Relaxed point defects in RuOsTe4 (P2/m)

Each is one defect in a periodic cell, named by the atoms that it adds and removes. Nearby atoms may have rearranged, and its site needn't be the most stable one. Unless it was free, the lattice is the bulk crystal's, which may come from another functional.

One Os vacancy (Os17Ru18Te72, charge -4), relaxed in r2SCAN+rVV10:
107
Lattice="-5.3072 0 12.8378 -5.3014 12.1271 -6.4165 -5.3014 -12.1271 -6.4165" pbc="T T T"
Te -9.432 0.051 -10.499
Os -7.953 -6.05 -9.625
Os -7.953 -1.998 -9.625
Os -7.953 6.041 -9.624
Te -11.768 -0.013 -8.786
Te -9.129 -2.002 -7.273
Te -9.15 2.021 -7.347
Ru -5.329 -8.06 -6.429
Ru -10.607 -4.029 -6.419
Ru -5.303 -4.043 -6.417
Ru -10.624 0.005 -6.398
Ru -5.303 8.084 -6.417
Te -6.783 -10.106 -5.573
Te -6.781 -6.06 -5.559
Te -12.093 -2.02 -5.559
Te -6.773 -2.018 -5.565
Te -12.081 2.02 -5.564
Te -6.806 2.02 -5.59
Te -6.773 6.06 -5.564
Te -6.78 10.101 -5.558
Te -4.132 -8.134 -4.082
Te -4.126 -4.066 -4.068
Te -9.431 -4.031 -4.075
Te -9.433 0.007 -4.074
Te -4.122 -0.002 -4.068
Te -9.432 4.036 -4.074
Te -4.122 4.045 -4.066
Te -4.126 8.107 -4.068
Os -7.974 -6.055 -3.208
Os -13.258 -2.014 -3.2
Os -7.955 -2.015 -3.211
Os -2.652 -2.036 -3.208
Os -7.953 2.021 -3.204
Os -2.651 2.021 -3.208
Os -7.955 6.057 -3.211
Te -6.467 -8.073 -2.369
Te -6.474 0.002 -2.351
Te -11.781 -4.03 -2.339
Te -6.485 -4.041 -2.347
Te -11.779 0.006 -2.339
Te -11.78 4.036 -2.339
Te -6.475 4.041 -2.35
Te -6.484 8.084 -2.347
Te -9.135 -6.058 -0.855
Te -3.827 -6.084 -0.855
Te -9.12 -2.02 -0.852
Te -3.825 -2.03 -0.853
Te -3.841 2.021 -0.859
Te -9.12 6.062 -0.851
Te -3.825 6.072 -0.853
Te -9.133 2.021 -0.847
Ru -10.598 -8.076 0.003
Ru -5.323 -8.091 0.018
Ru -5.306 -4.056 -0.003
Ru -10.606 -4.029 0.007
Ru -10.59 0.005 -0.014
Ru -5.315 -0.009 0.001
Ru -0.028 -0.025 -0.012
Ru -10.59 4.036 -0.014
Ru -5.314 4.051 0.001
Ru -10.606 8.071 0.007
Te -12.087 -6.056 0.858
Te -6.792 -6.066 0.857
Te -12.085 -2.002 0.862
Te -6.778 -2.028 0.86
Te -12.063 2.02 0.935
Te -6.789 2.021 0.864
Te -12.085 6.043 0.862
Te -6.777 6.069 0.86
Te -4.131 -4.054 2.342
Te -9.427 -4.044 2.35
Te -4.13 -0.001 2.344
Te -4.13 4.042 2.345
Te -9.436 -8.086 2.353
Te -9.444 -0.012 2.373
Te -9.444 4.054 2.372
Te -9.426 8.086 2.35
Os -7.958 -10.106 3.21
Os -7.957 -6.07 3.216
Os -7.938 -2.031 3.214
Os -2.672 -2.031 3.209
Os -7.954 2.021 3.223
Os -2.657 2.021 3.199
Os -7.938 6.073 3.213
Te -11.788 -8.082 4.07
Te -6.479 -4.054 4.078
Te -11.785 -4.02 4.071
Te -6.479 0 4.075
Te -11.781 0.051 4.086
Te -11.779 3.993 4.086
Te -6.48 4.042 4.076
Te -11.785 8.062 4.072
Te -9.106 -10.107 5.596
Te -9.138 -6.067 5.57
Te -9.132 -2.027 5.564
Te -3.832 -2.027 5.562
Te -9.129 2.022 5.579
Te -3.822 2.021 5.558
Te -9.132 6.067 5.564
Te -9.139 10.109 5.57
Ru -10.583 -0.026 6.432
Ru -5.297 -0.009 6.42
Ru -10.584 4.068 6.434
Te -6.785 -2.03 7.276
Te -6.77 2.021 7.281
Te -4.135 0.002 8.77
Te -6.487 -0.003 10.487
